Relaxed crystal structures

TcZn15Sn16Sb16P16 (P1), relaxed in r2SCAN+rVV10:
{"group": "P1", "cell": {"a": 11.923, "b": 11.888, "c": 14.536, "alpha": 114.08, "beta": 114.01, "gamma": 90.02}, "sites": [["Tc", "1a", 0.4243, 0.0806, 0.9995], ["Zn", "1a", 0.0744, 0.4255, 0.2501], ["Zn", "1a", 0.4255, 0.0755, 0.4993], ["Zn", "1a", 0.0753, 0.4245, 0.7495], ["Zn", "1a", 0.4245, 0.573, -0.0009], ["Zn", "1a", 0.0754, 0.9257, 0.2512], ["Zn", "1a", 0.4241, 0.5765, 0.5017], ["Zn", "1a", 0.0679, 0.9204, 0.7463], ["Zn", "1a", 0.9252, 0.0747, 0.0012], ["Zn", "1a", 0.5726, 0.4243, 0.2519], ["Zn", "1a", 0.926, 0.0754, 0.5003], ["Zn", "1a", 0.5755, 0.425, 0.7511], ["Zn", "1a", 0.9252, 0.575, 0.0003], ["Zn", "1a", 0.5778, 0.9238, 0.2498], ["Zn", "1a", 0.9243, 0.5743, 0.5001], ["Zn", "1a", 0.575, 0.9293, 0.7498], ["Sn", "1a", 0.2881, 0.1749, 0.2484], ["Sn", "1a", 0.1783, 0.2888, 0.5011], ["Sn", "1a", 0.2853, 0.1715, 0.7487], ["Sn", "1a", 0.1762, 0.2836, 1.0004], ["Sn", "1a", 0.2858, 0.6739, 0.2484], ["Sn", "1a", 0.1749, 0.7864, 0.4994], ["Sn", "1a", 0.2872, 0.6782, 0.7523], ["Sn", "1a", 0.177, 0.7885, 1.0008], ["Sn", "1a", 0.7913, 0.1769, 0.2533], ["Sn", "1a", 0.6754, 0.2868, 0.5002], ["Sn", "1a", 0.7876, 0.1767, 0.751], ["Sn", "1a", 0.6719, 0.2845, 0.9999], ["Sn", "1a", 0.7868, 0.6745, 0.2497], ["Sn", "1a", 0.6734, 0.7875, 0.4988], ["Sn", "1a", 0.7864, 0.6749, 0.7498], ["Sn", "1a", 0.6735, 0.7879, 0.9993], ["Sb", "1a", 0.3794, 0.4874, 0.124], ["Sb", "1a", 0.4887, 0.381, 0.3775], ["Sb", "1a", 0.3818, 0.492, 0.6278], ["Sb", "1a", 0.4871, 0.3767, 0.8731], ["Sb", "1a", 0.3867, 0.991, 0.12], ["Sb", "1a", 0.4865, 0.8794, 0.3717], ["Sb", "1a", 0.3789, 0.9878, 0.6219], ["Sb", "1a", 0.4863, 0.8908, 0.8786], ["Sb", "1a", 0.8778, 0.4869, 0.1235], ["Sb", "1a", 0.9922, 0.3817, 0.3769], ["Sb", "1a", 0.8795, 0.4885, 0.6249], ["Sb", "1a", 0.9914, 0.3796, 0.8753], ["Sb", "1a", 0.8795, 0.9886, 0.1254], ["Sb", "1a", 0.9886, 0.8791, 0.3746], ["Sb", "1a", 0.8777, 0.9895, 0.6234], ["Sb", "1a", 0.9881, 0.8791, 0.875], ["P", "1a", 0.2401, 0.1049, 0.3747], ["P", "1a", 0.1042, 0.2389, 0.1261], ["P", "1a", 0.2374, 0.0947, 0.8744], ["P", "1a", 0.1051, 0.2388, 0.6243], ["P", "1a", 0.2386, 0.604, 0.3747], ["P", "1a", 0.1041, 0.7395, 0.1255], ["P", "1a", 0.2386, 0.6042, 0.8755], ["P", "1a", 0.1039, 0.7379, 0.6246], ["P", "1a", 0.7395, 0.1041, 0.3758], ["P", "1a", 0.6013, 0.2337, 0.1277], ["P", "1a", 0.7403, 0.1053, 0.8763], ["P", "1a", 0.6047, 0.2392, 0.6258], ["P", "1a", 0.738, 0.6034, 0.3751], ["P", "1a", 0.6041, 0.7371, 0.1244], ["P", "1a", 0.7389, 0.6044, 0.8757], ["P", "1a", 0.6035, 0.7406, 0.6265]]}

ZrZn15Sn16Sb16P16 (P1), relaxed in r2SCAN+rVV10:
{"group": "P1", "cell": {"a": 11.964, "b": 11.966, "c": 14.599, "alpha": 114.2, "beta": 114.13, "gamma": 90.05}, "sites": [["Zr", "1a", 0.426, 0.0787, 1.0017], ["Zn", "1a", 0.0743, 0.4257, 0.2502], ["Zn", "1a", 0.4242, 0.0749, 0.5001], ["Zn", "1a", 0.0736, 0.4253, 0.7491], ["Zn", "1a", 0.4248, 0.5732, 0], ["Zn", "1a", 0.0744, 0.9251, 0.2511], ["Zn", "1a", 0.4246, 0.5746, 0.5003], ["Zn", "1a", 0.069, 0.9209, 0.7467], ["Zn", "1a", 0.9245, 0.0741, 0.0002], ["Zn", "1a", 0.5751, 0.4319, 0.2555], ["Zn", "1a", 0.9251, 0.0745, 0.5], ["Zn", "1a", 0.5753, 0.4242, 0.7501], ["Zn", "1a", 0.9247, 0.5749, 0.0004], ["Zn", "1a", 0.5784, 0.9222, 0.2531], ["Zn", "1a", 0.9249, 0.5745, 0.5006], ["Zn", "1a", 0.5765, 0.9261, 0.7475], ["Sn", "1a", 0.2845, 0.175, 0.2505], ["Sn", "1a", 0.176, 0.2883, 0.4997], ["Sn", "1a", 0.2828, 0.1759, 0.7446], ["Sn", "1a", 0.1704, 0.289, 1.0002], ["Sn", "1a", 0.2865, 0.6745, 0.2496], ["Sn", "1a", 0.1754, 0.7865, 0.4998], ["Sn", "1a", 0.285, 0.6718, 0.7483], ["Sn", "1a", 0.1713, 0.7819, 0.9992], ["Sn", "1a", 0.7936, 0.1757, 0.2546], ["Sn", "1a", 0.6746, 0.2863, 0.4997], ["Sn", "1a", 0.7874, 0.1761, 0.7499], ["Sn", "1a", 0.6771, 0.2886, 0.9983], ["Sn", "1a", 0.7871, 0.675, 0.2502], ["Sn", "1a", 0.6746, 0.788, 0.5003], ["Sn", "1a", 0.7865, 0.6751, 0.7498], ["Sn", "1a", 0.6774, 0.7833, 1.0003], ["Sb", "1a", 0.3785, 0.488, 0.1242], ["Sb", "1a", 0.488, 0.3787, 0.3751], ["Sb", "1a", 0.3807, 0.4882, 0.6247], ["Sb", "1a", 0.4879, 0.3787, 0.8731], ["Sb", "1a", 0.3765, 0.9821, 0.1294], ["Sb", "1a", 0.4882, 0.8792, 0.3751], ["Sb", "1a", 0.3791, 0.9885, 0.6238], ["Sb", "1a", 0.4928, 0.8709, 0.869], ["Sb", "1a", 0.8805, 0.4905, 0.1246], ["Sb", "1a", 0.9917, 0.3817, 0.3763], ["Sb", "1a", 0.8782, 0.4888, 0.6241], ["Sb", "1a", 0.9873, 0.382, 0.8738], ["Sb", "1a", 0.8798, 0.9876, 0.1244], ["Sb", "1a", 0.9891, 0.8791, 0.3752], ["Sb", "1a", 0.8781, 0.9891, 0.6238], ["Sb", "1a", 0.9887, 0.8788, 0.8751], ["P", "1a", 0.238, 0.1048, 0.3765], ["P", "1a", 0.1025, 0.2392, 0.1257], ["P", "1a", 0.2258, 0.1071, 0.8671], ["P", "1a", 0.1018, 0.2411, 0.6221], ["P", "1a", 0.2392, 0.6043, 0.3754], ["P", "1a", 0.1028, 0.738, 0.1268], ["P", "1a", 0.2388, 0.6029, 0.8753], ["P", "1a", 0.1045, 0.7382, 0.6248], ["P", "1a", 0.7389, 0.1038, 0.3761], ["P", "1a", 0.6192, 0.2529, 0.1365], ["P", "1a", 0.7402, 0.1045, 0.8747], ["P", "1a", 0.6043, 0.2384, 0.625], ["P", "1a", 0.7403, 0.6075, 0.3776], ["P", "1a", 0.6045, 0.7373, 0.1255], ["P", "1a", 0.7403, 0.6025, 0.8746], ["P", "1a", 0.6045, 0.7387, 0.6247]]}

PdZn15Sn16Sb16P16 (P1), relaxed in r2SCAN+rVV10:
{"group": "P1", "cell": {"a": 11.932, "b": 11.871, "c": 14.502, "alpha": 114, "beta": 113.84, "gamma": 90.01}, "sites": [["Pd", "1a", 0.4236, 0.0909, 1], ["Zn", "1a", 0.0757, 0.425, 0.2492], ["Zn", "1a", 0.4246, 0.075, 0.4996], ["Zn", "1a", 0.0744, 0.4255, 0.7501], ["Zn", "1a", 0.4247, 0.5738, -0.0003], ["Zn", "1a", 0.0759, 0.9255, 0.251], ["Zn", "1a", 0.4246, 0.5756, 0.5013], ["Zn", "1a", 0.0654, 0.9203, 0.7439], ["Zn", "1a", 0.9256, 0.0743, 0.0008], ["Zn", "1a", 0.5765, 0.4241, 0.2517], ["Zn", "1a", 0.9262, 0.0763, 0.5014], ["Zn", "1a", 0.5743, 0.4246, 0.7522], ["Zn", "1a", 0.9247, 0.5765, 0.0001], ["Zn", "1a", 0.577, 0.9259, 0.2486], ["Zn", "1a", 0.9237, 0.5742, 0.4991], ["Zn", "1a", 0.574, 0.9287, 0.7515], ["Sn", "1a", 0.2884, 0.1744, 0.248], ["Sn", "1a", 0.1783, 0.289, 0.5017], ["Sn", "1a", 0.2842, 0.1722, 0.7503], ["Sn", "1a", 0.1758, 0.2819, 0.9969], ["Sn", "1a", 0.2857, 0.6723, 0.2467], ["Sn", "1a", 0.1747, 0.786, 0.4989], ["Sn", "1a", 0.2869, 0.6787, 0.7519], ["Sn", "1a", 0.1774, 0.7894, 1.0007], ["Sn", "1a", 0.7939, 0.1778, 0.2541], ["Sn", "1a", 0.675, 0.2865, 0.5001], ["Sn", "1a", 0.7862, 0.1767, 0.7512], ["Sn", "1a", 0.6748, 0.2859, 1.0033], ["Sn", "1a", 0.7875, 0.6753, 0.2495], ["Sn", "1a", 0.6711, 0.7878, 0.4975], ["Sn", "1a", 0.7852, 0.6747, 0.7492], ["Sn", "1a", 0.6728, 0.7887, 0.9985], ["Sb", "1a", 0.38, 0.4846, 0.123], ["Sb", "1a", 0.4888, 0.3799, 0.3757], ["Sb", "1a", 0.3817, 0.4914, 0.6279], ["Sb", "1a", 0.4876, 0.3757, 0.8754], ["Sb", "1a", 0.3842, 0.9907, 0.1193], ["Sb", "1a", 0.4843, 0.8794, 0.3698], ["Sb", "1a", 0.3782, 0.9879, 0.6236], ["Sb", "1a", 0.4845, 0.8892, 0.8795], ["Sb", "1a", 0.8798, 0.4881, 0.1239], ["Sb", "1a", 0.9932, 0.3817, 0.3768], ["Sb", "1a", 0.8786, 0.4883, 0.6241], ["Sb", "1a", 0.9889, 0.3798, 0.875], ["Sb", "1a", 0.88, 0.9874, 0.1249], ["Sb", "1a", 0.9887, 0.8799, 0.375], ["Sb", "1a", 0.8745, 0.9886, 0.6223], ["Sb", "1a", 0.9872, 0.8778, 0.8739], ["P", "1a", 0.2398, 0.1046, 0.3749], ["P", "1a", 0.105, 0.2379, 0.1244], ["P", "1a", 0.2312, 0.0926, 0.8697], ["P", "1a", 0.1047, 0.2395, 0.6253], ["P", "1a", 0.2395, 0.6035, 0.3746], ["P", "1a", 0.1041, 0.739, 0.1249], ["P", "1a", 0.2387, 0.6041, 0.8756], ["P", "1a", 0.1027, 0.7369, 0.6236], ["P", "1a", 0.7404, 0.1042, 0.3762], ["P", "1a", 0.6089, 0.236, 0.1312], ["P", "1a", 0.7395, 0.1049, 0.8774], ["P", "1a", 0.6034, 0.2388, 0.6258], ["P", "1a", 0.7384, 0.605, 0.3754], ["P", "1a", 0.6041, 0.7378, 0.1243], ["P", "1a", 0.7378, 0.6037, 0.8753], ["P", "1a", 0.6023, 0.7405, 0.6263]]}

OsZn16Sn15Sb16P16 (P1), relaxed in r2SCAN+rVV10:
{"group": "P1", "cell": {"a": 11.882, "b": 11.868, "c": 14.473, "alpha": 113.99, "beta": 114.16, "gamma": 90.03}, "sites": [["Zn", "1a", 0.425, 0.0744, 0.0002], ["Zn", "1a", 0.078, 0.4146, 0.2465], ["Zn", "1a", 0.4223, 0.0728, 0.4911], ["Zn", "1a", 0.0741, 0.4229, 0.746], ["Zn", "1a", 0.4233, 0.5709, -0.0062], ["Zn", "1a", 0.0783, 0.9258, 0.2441], ["Zn", "1a", 0.4225, 0.5678, 0.4918], ["Zn", "1a", 0.0745, 0.9223, 0.746], ["Zn", "1a", 0.9285, 0.072, -0.0027], ["Zn", "1a", 0.5708, 0.423, 0.2465], ["Zn", "1a", 0.9246, 0.0733, 0.4963], ["Zn", "1a", 0.5734, 0.4221, 0.7444], ["Zn", "1a", 0.9247, 0.5715, -0.0042], ["Zn", "1a", 0.5725, 0.9236, 0.2444], ["Zn", "1a", 0.9241, 0.5723, 0.4961], ["Zn", "1a", 0.5733, 0.9217, 0.7454], ["Os", "1a", 0.2817, 0.1722, 0.2454], ["Sn", "1a", 0.1772, 0.2814, 0.4937], ["Sn", "1a", 0.2861, 0.1717, 0.7456], ["Sn", "1a", 0.1734, 0.281, 0.9975], ["Sn", "1a", 0.285, 0.6713, 0.2436], ["Sn", "1a", 0.1745, 0.7837, 0.4935], ["Sn", "1a", 0.2851, 0.6727, 0.7445], ["Sn", "1a", 0.1783, 0.7898, 0.999], ["Sn", "1a", 0.7869, 0.1732, 0.2461], ["Sn", "1a", 0.6688, 0.2838, 0.4903], ["Sn", "1a", 0.7851, 0.1728, 0.7443], ["Sn", "1a", 0.6744, 0.2834, 0.9953], ["Sn", "1a", 0.7873, 0.6723, 0.2449], ["Sn", "1a", 0.6742, 0.7846, 0.4954], ["Sn", "1a", 0.786, 0.6713, 0.7452], ["Sn", "1a", 0.6736, 0.7841, 0.9948], ["Sb", "1a", 0.3765, 0.4842, 0.1179], ["Sb", "1a", 0.467, 0.3597, 0.3557], ["Sb", "1a", 0.3786, 0.4871, 0.6198], ["Sb", "1a", 0.4882, 0.3762, 0.8693], ["Sb", "1a", 0.3748, 1.0059, 0.1352], ["Sb", "1a", 0.4868, 0.8759, 0.3685], ["Sb", "1a", 0.3786, 0.987, 0.6174], ["Sb", "1a", 0.4858, 0.8788, 0.8717], ["Sb", "1a", 0.8822, 0.4829, 0.1209], ["Sb", "1a", 0.9891, 0.3772, 0.3719], ["Sb", "1a", 0.8763, 0.4841, 0.6184], ["Sb", "1a", 0.9885, 0.3762, 0.8706], ["Sb", "1a", 0.8778, 0.986, 0.1197], ["Sb", "1a", 0.9897, 0.8799, 0.3688], ["Sb", "1a", 0.8789, 0.9862, 0.62], ["Sb", "1a", 0.9876, 0.8757, 0.8693], ["P", "1a", 0.2434, 0.1079, 0.3582], ["P", "1a", 0.119, 0.2255, 0.131], ["P", "1a", 0.2391, 0.1007, 0.872], ["P", "1a", 0.1044, 0.2371, 0.6212], ["P", "1a", 0.2369, 0.5997, 0.3687], ["P", "1a", 0.103, 0.7366, 0.1199], ["P", "1a", 0.2372, 0.6038, 0.8712], ["P", "1a", 0.1028, 0.7369, 0.6194], ["P", "1a", 0.7374, 0.1014, 0.3705], ["P", "1a", 0.6038, 0.238, 0.1227], ["P", "1a", 0.7402, 0.1007, 0.8715], ["P", "1a", 0.602, 0.2362, 0.6186], ["P", "1a", 0.7371, 0.6011, 0.371], ["P", "1a", 0.6018, 0.7362, 0.1201], ["P", "1a", 0.7378, 0.6009, 0.8712], ["P", "1a", 0.6015, 0.7331, 0.6191]]}

ReZn15Sn16Sb16P16 (P1), relaxed in r2SCAN+rVV10:
{"group": "P1", "cell": {"a": 11.914, "b": 11.93, "c": 14.571, "alpha": 114.22, "beta": 114.18, "gamma": 90.04}, "sites": [["Re", "1a", 0.4209, 0.0694, 0.9992], ["Zn", "1a", 0.0737, 0.4257, 0.2498], ["Zn", "1a", 0.4248, 0.0754, 0.4993], ["Zn", "1a", 0.0747, 0.4246, 0.7489], ["Zn", "1a", 0.4247, 0.573, -0.0012], ["Zn", "1a", 0.074, 0.9262, 0.2513], ["Zn", "1a", 0.4246, 0.5768, 0.5017], ["Zn", "1a", 0.0739, 0.9218, 0.7502], ["Zn", "1a", 0.9246, 0.0747, 0.0015], ["Zn", "1a", 0.5698, 0.4244, 0.2506], ["Zn", "1a", 0.9258, 0.0754, 0.5003], ["Zn", "1a", 0.5751, 0.4246, 0.7497], ["Zn", "1a", 0.9253, 0.5745, 0.0002], ["Zn", "1a", 0.5799, 0.9217, 0.2523], ["Zn", "1a", 0.9243, 0.5735, 0.499], ["Zn", "1a", 0.5764, 0.9292, 0.7483], ["Sn", "1a", 0.287, 0.1759, 0.2499], ["Sn", "1a", 0.1748, 0.2886, 0.4989], ["Sn", "1a", 0.2851, 0.1732, 0.7473], ["Sn", "1a", 0.1761, 0.2855, 1.0016], ["Sn", "1a", 0.2858, 0.6751, 0.2497], ["Sn", "1a", 0.175, 0.7865, 0.4995], ["Sn", "1a", 0.2865, 0.6764, 0.7508], ["Sn", "1a", 0.1746, 0.7857, 1], ["Sn", "1a", 0.7834, 0.1751, 0.249], ["Sn", "1a", 0.6752, 0.2865, 0.5001], ["Sn", "1a", 0.7882, 0.1767, 0.7508], ["Sn", "1a", 0.6703, 0.2844, 0.9983], ["Sn", "1a", 0.7873, 0.6734, 0.249], ["Sn", "1a", 0.6763, 0.7868, 0.4999], ["Sn", "1a", 0.7875, 0.6746, 0.75], ["Sn", "1a", 0.6744, 0.7858, 0.9988], ["Sb", "1a", 0.3785, 0.4897, 0.1242], ["Sb", "1a", 0.4888, 0.381, 0.3774], ["Sb", "1a", 0.3805, 0.4907, 0.6257], ["Sb", "1a", 0.4872, 0.3779, 0.8722], ["Sb", "1a", 0.3849, 0.9879, 0.125], ["Sb", "1a", 0.4886, 0.8797, 0.3743], ["Sb", "1a", 0.3793, 0.9883, 0.6223], ["Sb", "1a", 0.4883, 0.8878, 0.8757], ["Sb", "1a", 0.8778, 0.4865, 0.1223], ["Sb", "1a", 0.9876, 0.3796, 0.373], ["Sb", "1a", 0.8797, 0.4887, 0.6241], ["Sb", "1a", 0.9916, 0.3804, 0.8752], ["Sb", "1a", 0.8781, 0.9894, 0.1255], ["Sb", "1a", 0.9885, 0.8792, 0.3748], ["Sb", "1a", 0.8819, 0.9904, 0.6258], ["Sb", "1a", 0.989, 0.88, 0.8757], ["P", "1a", 0.2389, 0.1054, 0.3752], ["P", "1a", 0.104, 0.2393, 0.1262], ["P", "1a", 0.2448, 0.0999, 0.8788], ["P", "1a", 0.1041, 0.2399, 0.6232], ["P", "1a", 0.2385, 0.6041, 0.375], ["P", "1a", 0.1033, 0.74, 0.1263], ["P", "1a", 0.2388, 0.6044, 0.8751], ["P", "1a", 0.1041, 0.7383, 0.6245], ["P", "1a", 0.7389, 0.104, 0.3758], ["P", "1a", 0.5886, 0.2307, 0.1197], ["P", "1a", 0.7404, 0.106, 0.876], ["P", "1a", 0.6048, 0.2388, 0.6255], ["P", "1a", 0.7378, 0.6021, 0.3737], ["P", "1a", 0.6047, 0.737, 0.1244], ["P", "1a", 0.7398, 0.6033, 0.8749], ["P", "1a", 0.605, 0.7403, 0.6266]]}

PtZn15Sn16Sb16P16 (P1), relaxed in r2SCAN+rVV10:
{"group": "P1", "cell": {"a": 11.926, "b": 11.875, "c": 14.509, "alpha": 114.05, "beta": 113.85, "gamma": 89.99}, "sites": [["Pt", "1a", 0.4236, 0.0895, 1.0001], ["Zn", "1a", 0.0758, 0.4249, 0.2494], ["Zn", "1a", 0.4248, 0.0749, 0.4995], ["Zn", "1a", 0.0744, 0.4253, 0.75], ["Zn", "1a", 0.4247, 0.5737, -0.0004], ["Zn", "1a", 0.0757, 0.9253, 0.251], ["Zn", "1a", 0.4247, 0.5757, 0.5015], ["Zn", "1a", 0.0659, 0.9201, 0.7443], ["Zn", "1a", 0.9256, 0.0743, 0.001], ["Zn", "1a", 0.5756, 0.4238, 0.2515], ["Zn", "1a", 0.9264, 0.0762, 0.5016], ["Zn", "1a", 0.5742, 0.4246, 0.7521], ["Zn", "1a", 0.9248, 0.5761, 0.0002], ["Zn", "1a", 0.5779, 0.9255, 0.2494], ["Zn", "1a", 0.9236, 0.5739, 0.499], ["Zn", "1a", 0.5743, 0.9292, 0.7512], ["Sn", "1a", 0.2886, 0.1747, 0.2481], ["Sn", "1a", 0.1782, 0.2886, 0.5014], ["Sn", "1a", 0.2845, 0.1721, 0.7503], ["Sn", "1a", 0.1763, 0.2819, 0.9974], ["Sn", "1a", 0.2858, 0.6723, 0.247], ["Sn", "1a", 0.1748, 0.7859, 0.499], ["Sn", "1a", 0.2866, 0.6784, 0.7518], ["Sn", "1a", 0.1774, 0.7895, 1.0009], ["Sn", "1a", 0.7929, 0.1776, 0.2539], ["Sn", "1a", 0.6753, 0.2866, 0.5005], ["Sn", "1a", 0.7864, 0.1767, 0.7512], ["Sn", "1a", 0.6742, 0.2858, 1.0029], ["Sn", "1a", 0.7878, 0.6751, 0.2496], ["Sn", "1a", 0.6716, 0.7874, 0.4978], ["Sn", "1a", 0.7854, 0.6747, 0.7496], ["Sn", "1a", 0.6729, 0.7888, 0.9991], ["Sb", "1a", 0.38, 0.4848, 0.123], ["Sb", "1a", 0.4891, 0.38, 0.3761], ["Sb", "1a", 0.3815, 0.4913, 0.6277], ["Sb", "1a", 0.4875, 0.3757, 0.8752], ["Sb", "1a", 0.3854, 0.9906, 0.1203], ["Sb", "1a", 0.4848, 0.879, 0.3703], ["Sb", "1a", 0.3782, 0.9879, 0.6233], ["Sb", "1a", 0.4845, 0.8894, 0.879], ["Sb", "1a", 0.8799, 0.4877, 0.1239], ["Sb", "1a", 0.9929, 0.3813, 0.3765], ["Sb", "1a", 0.8788, 0.4884, 0.6243], ["Sb", "1a", 0.9893, 0.3795, 0.8751], ["Sb", "1a", 0.8799, 0.9876, 0.1251], ["Sb", "1a", 0.9889, 0.8798, 0.3751], ["Sb", "1a", 0.8751, 0.9887, 0.6226], ["Sb", "1a", 0.9875, 0.878, 0.8741], ["P", "1a", 0.2399, 0.1044, 0.3747], ["P", "1a", 0.1052, 0.2378, 0.1245], ["P", "1a", 0.2335, 0.0918, 0.8711], ["P", "1a", 0.105, 0.2393, 0.6253], ["P", "1a", 0.2396, 0.6035, 0.3747], ["P", "1a", 0.1041, 0.7388, 0.125], ["P", "1a", 0.2386, 0.6041, 0.8757], ["P", "1a", 0.1028, 0.7367, 0.6236], ["P", "1a", 0.7407, 0.1044, 0.3764], ["P", "1a", 0.606, 0.2343, 0.1295], ["P", "1a", 0.7397, 0.1051, 0.8774], ["P", "1a", 0.6035, 0.2387, 0.6259], ["P", "1a", 0.7383, 0.6044, 0.375], ["P", "1a", 0.6043, 0.7375, 0.1245], ["P", "1a", 0.7379, 0.6038, 0.8755], ["P", "1a", 0.6026, 0.7405, 0.6267]]}

HfZn15Sn16Sb16P16 (P1), relaxed in r2SCAN+rVV10:
{"group": "P1", "cell": {"a": 11.962, "b": 11.964, "c": 14.608, "alpha": 114.22, "beta": 114.19, "gamma": 90.06}, "sites": [["Hf", "1a", 0.4266, 0.0754, 1.0018], ["Zn", "1a", 0.0738, 0.4259, 0.2505], ["Zn", "1a", 0.4243, 0.075, 0.5002], ["Zn", "1a", 0.0739, 0.4251, 0.7493], ["Zn", "1a", 0.4247, 0.5733, 0], ["Zn", "1a", 0.0741, 0.9253, 0.2515], ["Zn", "1a", 0.4244, 0.5747, 0.5005], ["Zn", "1a", 0.0702, 0.9211, 0.7479], ["Zn", "1a", 0.9242, 0.0743, 0.0005], ["Zn", "1a", 0.5735, 0.4314, 0.255], ["Zn", "1a", 0.9252, 0.0743, 0.5001], ["Zn", "1a", 0.5752, 0.4242, 0.7496], ["Zn", "1a", 0.9248, 0.5742, 0.0005], ["Zn", "1a", 0.5785, 0.9219, 0.2533], ["Zn", "1a", 0.9247, 0.5741, 0.5006], ["Zn", "1a", 0.577, 0.9263, 0.747], ["Sn", "1a", 0.2841, 0.1754, 0.2508], ["Sn", "1a", 0.1752, 0.2881, 0.4997], ["Sn", "1a", 0.2836, 0.1755, 0.7453], ["Sn", "1a", 0.1713, 0.2885, 1.0013], ["Sn", "1a", 0.2862, 0.6746, 0.25], ["Sn", "1a", 0.1754, 0.7866, 0.4999], ["Sn", "1a", 0.2844, 0.6722, 0.7485], ["Sn", "1a", 0.1709, 0.7819, 0.9993], ["Sn", "1a", 0.7916, 0.1746, 0.2538], ["Sn", "1a", 0.6746, 0.2863, 0.4999], ["Sn", "1a", 0.7876, 0.1762, 0.7499], ["Sn", "1a", 0.6752, 0.2877, 0.997], ["Sn", "1a", 0.7869, 0.6746, 0.2501], ["Sn", "1a", 0.6752, 0.7876, 0.5004], ["Sn", "1a", 0.7868, 0.675, 0.7499], ["Sn", "1a", 0.6776, 0.7829, 1.0005], ["Sb", "1a", 0.3782, 0.4887, 0.1243], ["Sb", "1a", 0.488, 0.379, 0.3756], ["Sb", "1a", 0.3802, 0.4886, 0.6247], ["Sb", "1a", 0.4875, 0.3795, 0.8726], ["Sb", "1a", 0.377, 0.9827, 0.1292], ["Sb", "1a", 0.4885, 0.8793, 0.3754], ["Sb", "1a", 0.3794, 0.9884, 0.6237], ["Sb", "1a", 0.493, 0.8718, 0.869], ["Sb", "1a", 0.8796, 0.4895, 0.1243], ["Sb", "1a", 0.9904, 0.381, 0.3757], ["Sb", "1a", 0.8786, 0.4887, 0.6244], ["Sb", "1a", 0.9885, 0.3816, 0.8743], ["Sb", "1a", 0.8797, 0.9879, 0.1245], ["Sb", "1a", 0.9889, 0.879, 0.3752], ["Sb", "1a", 0.8792, 0.9893, 0.6245], ["Sb", "1a", 0.9887, 0.8793, 0.8754], ["P", "1a", 0.238, 0.1049, 0.3768], ["P", "1a", 0.1021, 0.2395, 0.1262], ["P", "1a", 0.2303, 0.1061, 0.8705], ["P", "1a", 0.1019, 0.2408, 0.6226], ["P", "1a", 0.2389, 0.6043, 0.3755], ["P", "1a", 0.1026, 0.7383, 0.1272], ["P", "1a", 0.2389, 0.6033, 0.8756], ["P", "1a", 0.1042, 0.7384, 0.6247], ["P", "1a", 0.7388, 0.1036, 0.3765], ["P", "1a", 0.6146, 0.2502, 0.1339], ["P", "1a", 0.7404, 0.1047, 0.8746], ["P", "1a", 0.6044, 0.2384, 0.625], ["P", "1a", 0.74, 0.6065, 0.3771], ["P", "1a", 0.6044, 0.7373, 0.1257], ["P", "1a", 0.7405, 0.6022, 0.8745], ["P", "1a", 0.6047, 0.7385, 0.6247]]}
